Relaxed structures from a DFT study of Ga on Zn's site next to Sn on Zn's site in ZnO (P63mc)

They can include metastable forms, forms that only their symmetry keeps from distorting, and reference structures, such as a clean host or a free molecule. Many lattices were held, and may come from another functional. Learned potentials proposed many of the starting structures, and made any amorphous part.

A supercell with the defect (1 Ga, 70 O, 1 Sn and 68 Zn atoms, charge +1), relaxed in r2SCAN:
140
Lattice="0 11.2078 -5.2115 8.0885 -8.4059 -5.2115 -8.0885 -8.4059 -5.2115" pbc="T T T"
O 0.021 -9.327 -13.666
O -0.007 -3.717 -13.663
Zn -0.073 -7.495 -12.968
Zn -1.612 -4.671 -13.032
Zn 1.601 -4.592 -12.963
Zn -3.219 -1.913 -13.046
Zn 3.234 -1.871 -13.014
Zn -0.008 -1.847 -13.024
O 0.021 -13.085 -11.058
O -1.585 -10.287 -11.095
O 3.222 -7.463 -11.098
O -3.233 -7.436 -11.08
O -1.619 -4.658 -11.062
O -3.26 -1.852 -11.065
O -0.018 -1.849 -11.051
O -1.647 0.945 -11.052
O 1.617 0.931 -11.056
O 4.862 0.928 -11.059
O 1.616 -10.283 -11.022
O -0.013 -7.475 -11.021
O 1.608 -4.654 -11.015
O 3.23 -1.867 -11.038
O -4.95 0.992 -10.46
Zn -0.033 -14.921 -10.419
Zn -1.61 -12.142 -10.446
Zn 1.628 -12.146 -10.406
Zn 0.001 -9.347 -10.407
Zn -1.624 -6.517 -10.414
Zn 1.621 -6.541 -10.436
Zn -3.233 -3.728 -10.43
Zn -0.021 -3.712 -10.418
Zn 3.233 -3.729 -10.395
Zn -1.637 -0.925 -10.412
Zn 1.607 -0.93 -10.419
Zn 4.85 -0.937 -10.424
Zn -0.001 1.862 -10.431
Zn 3.232 1.868 -10.44
Zn 6.441 1.877 -10.429
Zn -4.857 -0.999 -10.315
Ga -6.537 1.908 -10.269
Zn -3.181 1.911 -10.311
O -3.147 -9.285 -8.575
O -1.63 -12.138 -8.463
O 3.245 -9.342 -8.465
O 4.857 -6.555 -8.477
O 1.623 -6.549 -8.464
O -6.472 -3.739 -8.46
O -3.23 -3.74 -8.452
O 6.491 -3.739 -8.47
O -0.007 1.86 -8.455
O 3.225 1.87 -8.468
O 6.464 1.87 -8.463
O 1.61 4.641 -8.469
O 4.859 4.646 -8.467
O 1.621 -12.15 -8.435
O 0.019 -9.343 -8.437
O -4.856 -6.545 -8.432
O -1.604 -6.518 -8.442
O -0.008 -3.727 -8.449
O 3.24 -3.741 -8.424
O -4.853 -0.983 -8.355
O -1.627 -0.932 -8.439
O 1.611 -0.932 -8.44
O 4.865 -0.927 -8.448
O -6.568 1.928 -8.403
O -4.861 4.664 -8.444
O -1.618 4.68 -8.448
O -3.196 1.898 -8.347
Zn 1.602 -4.683 -7.857
Zn 4.877 -4.688 -7.868
Zn 3.238 -1.86 -7.85
Zn 6.486 -1.879 -7.858
Zn -4.851 0.932 -7.877
Zn -1.575 -10.279 -7.817
Zn 1.64 -10.277 -7.821
Zn 4.844 -10.279 -7.826
Zn 0.007 -7.471 -7.83
Zn 3.239 -7.478 -7.839
Zn -3.208 -7.438 -7.824
Zn -4.852 -4.657 -7.831
Zn -1.611 -4.658 -7.803
Zn -6.488 -1.893 -7.775
Zn -3.212 -1.89 -7.774
Zn -0.01 -1.868 -7.82
Zn -1.594 0.921 -7.771
Zn 1.613 0.944 -7.833
Zn 4.834 0.951 -7.84
Zn -0.008 3.723 -7.831
Zn 3.234 3.731 -7.831
Zn -3.231 3.77 -7.778
Zn -1.62 6.542 -7.826
Zn 1.607 6.487 -7.845
Sn -4.768 -10.335 -7.708
O -0.009 -7.482 -5.85
O 3.24 -7.477 -5.861
O 6.482 -7.481 -5.854
O 1.59 -4.693 -5.879
O 4.892 -4.693 -5.89
O 3.25 -1.869 -5.863
O 0.006 3.739 -5.852
O 1.635 6.548 -5.865
O -6.483 -7.579 -5.793
O -3.241 -7.483 -5.846
O -4.863 -4.695 -5.847
O -1.625 -4.672 -5.828
O -3.225 -1.881 -5.803
O -0.003 -1.878 -5.841
O -1.604 0.925 -5.8
O 1.624 0.954 -5.85
O 3.24 3.744 -5.85
O -3.235 3.757 -5.81
O -1.598 6.568 -5.843
O 0.093 9.402 -5.796
Zn 3.242 -3.778 -5.373
Zn 1.619 -0.925 -5.31
Zn 4.891 -0.915 -5.342
Zn 1.617 -6.554 -5.238
Zn -4.837 -6.538 -5.202
Zn -1.61 -6.539 -5.215
Zn 4.851 -6.545 -5.233
Zn -3.247 -3.752 -5.2
Zn 0.002 -3.746 -5.216
Zn -4.849 -0.918 -5.237
Zn -1.609 -0.943 -5.19
Zn -3.246 1.864 -5.246
Zn 0.007 1.88 -5.206
Zn 3.239 1.881 -5.212
Zn -1.602 4.683 -5.231
Zn 1.622 4.671 -5.227
Zn 0.024 7.455 -5.208
O 3.233 -3.847 -3.39
O 1.627 -0.936 -3.295
O -3.242 -3.745 -3.225
O 0.011 -3.731 -3.225
O -1.601 -0.95 -3.204
O 0.013 1.859 -3.217
Zn 0.002 -1.878 -2.62
Zn -1.624 0.932 -2.624
Zn 1.617 0.941 -2.617
Zn 0.005 3.738 -2.612
